Relaxed crystal structures

YWB4 (Immm), relaxed in r2SCAN:
{"group": "Immm", "cell": {"a": 3.151, "b": 5.419, "c": 7.05}, "sites": [["Y", "2a", 0, 0, 0], ["W", "2c", 0.5, 0.5, 0], ["B", "8l", 0, 0.3377, 0.2477]]}
